Relaxed surfaces of PdAsSe (P213)

Miller indices refer to the conventional cell with roughly a = 6.1 Å. A slab's termination, or an adsorbate's site, needn't be the most stable one. Unless it was free, the lattice is the bulk crystal's, which may come from another functional.

A (100) slab (8 As, 8 Pd and 8 Se atoms), relaxed in RPBE:
24
Lattice="6.2359 0 0 0 6.2359 0 0 0 25.0737" pbc="T T F"
Se 0.724 5.416 7.12
As 2.311 2.181 7.176
Pd 3.076 6.185 7.939
Pd 0.083 2.982 7.985
Se 3.791 3.723 8.408
As 5.529 0.629 8.471
Se 2.372 0.835 10.307
As 0.728 3.947 10.271
Pd 6.191 0.064 10.942
Pd 3.057 3.28 11.052
Se 5.527 2.535 11.694
As 3.819 5.636 11.679
As 2.417 2.518 13.394
Se 0.709 5.653 13.379
Pd 3.178 0.162 14.022
Pd 0.045 3.182 14.131
As 5.508 0.83 14.802
Se 3.864 3.953 14.767
As 0.707 3.747 16.603
Se 2.445 0.605 16.666
Pd 3.16 3.067 17.135
Pd 6.153 6.1 17.089
As 3.925 5.299 17.898
Se 5.512 2.298 17.953

A (100) slab with O added as an adsorbate (8 As, 1 O, 8 Pd and 8 Se atoms), relaxed in RPBE with the first 16 atoms held:
25
Lattice="6.2359 0 0 0 6.2359 0 0 0 25.0737" pbc="T T F"
As 2.311 2.181 5.926
Se 0.724 5.416 5.87
Pd 0.083 2.982 6.735
Pd 3.076 6.185 6.689
As 5.529 0.629 7.221
Se 3.791 3.723 7.158
As 0.728 3.947 9.021
Se 2.372 0.835 9.057
Pd 6.191 0.064 9.692
Pd 3.057 3.28 9.802
Se 5.527 2.535 10.444
As 3.819 5.636 10.429
As 2.417 2.518 12.144
Se 0.709 5.653 12.129
Pd 3.178 0.162 12.772
Pd 0.045 3.182 12.881
Se 3.861 3.955 13.501
As 5.511 0.834 13.551
Se 2.401 0.662 15.326
As 0.717 3.731 15.35
Pd 6.208 6.133 15.825
Pd 3.141 3.021 15.888
As 3.988 5.273 16.648
Se 5.511 2.266 16.697
O 3.76 5.586 18.254

A (100) slab with O added as an adsorbate (8 As, 1 O, 8 Pd and 8 Se atoms), relaxed in RPBE with the first 16 atoms held:
25
Lattice="6.2359 0 0 0 6.2359 0 0 0 25.0737" pbc="T T F"
As 2.311 2.181 5.926
Se 0.724 5.416 5.87
Pd 0.083 2.982 6.735
Pd 3.076 6.185 6.689
As 5.529 0.629 7.221
Se 3.791 3.723 7.158
As 0.728 3.947 9.021
Se 2.372 0.835 9.057
Pd 6.191 0.064 9.692
Pd 3.057 3.28 9.802
Se 5.527 2.535 10.444
As 3.819 5.636 10.429
As 2.417 2.518 12.144
Se 0.709 5.653 12.129
Pd 3.178 0.162 12.772
Pd 0.045 3.182 12.881
As 5.518 0.85 13.558
Se 3.859 3.95 13.551
Se 2.348 0.592 15.304
As 0.666 3.797 15.321
Pd 3.022 3.035 15.881
Pd 0.006 6.235 15.874
Se 5.475 2.379 16.676
As 3.136 5.185 17.052
O 4.793 5.62 17.246

A (100) slab with O2H added as an adsorbate (8 As, 1 H, 2 O, 8 Pd and 8 Se atoms), relaxed in RPBE with the first 16 atoms held:
27
Lattice="6.2359 0 0 0 6.2359 0 0 0 25.0737" pbc="T T F"
As 2.311 2.181 5.926
Se 0.724 5.416 5.87
Pd 0.083 2.982 6.735
Pd 3.076 6.185 6.689
As 5.529 0.629 7.221
Se 3.791 3.723 7.158
As 0.728 3.947 9.021
Se 2.372 0.835 9.057
Pd 6.191 0.064 9.692
Pd 3.057 3.28 9.802
Se 5.527 2.535 10.444
As 3.819 5.636 10.429
As 2.417 2.518 12.144
Se 0.709 5.653 12.129
Pd 3.178 0.162 12.772
Pd 0.045 3.182 12.881
As 5.508 0.841 13.544
Se 3.861 3.956 13.488
Se 2.345 0.639 15.434
As 0.673 3.716 15.393
Pd 6.159 6.112 15.892
Pd 3.059 2.99 16.005
As 3.928 5.244 16.547
Se 5.463 2.265 16.757
O 3.863 5.751 18.341
O 2.665 5.184 18.993
H 2.146 6.002 19.129
